Relaxed crystal structures

MgSO4 (F-43m), relaxed in PBE:
{"group": "F-43m", "cell": {"a": 7.875}, "sites": [["S", "4a", 0, 0, 0], ["Mg", "4c", 0.25, 0.25, 0.25], ["O", "16e", 0.1085, 0.1085, 0.1085]]}

Mg4O(SO4)3 (I-43m), relaxed in PBE:
{"group": "I-43m", "cell": {"a": 7.996}, "sites": [["O", "2a", 0, 0, 0], ["Mg", "8c", 0.1471, 0.1471, 0.1471], ["S", "6b", 0.5, 0, 0], ["O", "24g", 0.1055, 0.1055, 0.3882]]}

MgSO3 (P-43m), relaxed in PBE:
{"group": "P-43m", "cell": {"a": 8.078}, "sites": [["S", "1a", 0, 0, 0], ["Mg", "4e", 0.1705, 0.1705, 0.1705], ["S", "3d", 0.5, 0, 0], ["O", "12i", 0.1077, 0.1077, 0.3963]]}
